Relaxed surfaces of Ni2TaTeSe (Pnma)

Miller indices refer to the conventional cell with roughly a = 6.5 Å, b = 3.5 Å, c = 16.6 Å. A slab's termination, or an adsorbate's site, needn't be the most stable one. Unless it was free, the lattice is the bulk crystal's, which may come from another functional.

A (001) slab (8 Ni, 4 Se, 4 Ta and 4 Te atoms), relaxed in r2SCAN+rVV10:
20
Lattice="3.5024 0 0 0 6.3983 0 0 0 28.1254" pbc="T T F"
Te 0.876 3.791 7.425
Se 2.627 0.593 7.488
Ni 2.627 2.556 8.795
Ni 2.627 5.028 8.79
Ta 0.876 0.594 9.475
Ta 0.876 3.794 10.386
Ni 2.627 1.832 11.083
Ni 2.627 5.753 11.075
Te 0.876 0.595 12.433
Se 2.627 3.792 12.382
Se 0.876 2.606 15.744
Te 2.627 5.804 15.693
Ni 0.876 4.566 17.043
Ni 0.876 0.645 17.05
Ta 2.627 2.604 17.739
Ta 2.627 5.804 18.65
Ni 0.876 1.37 19.336
Ni 0.876 3.842 19.331
Se 0.876 5.805 20.637
Te 2.627 2.608 20.701
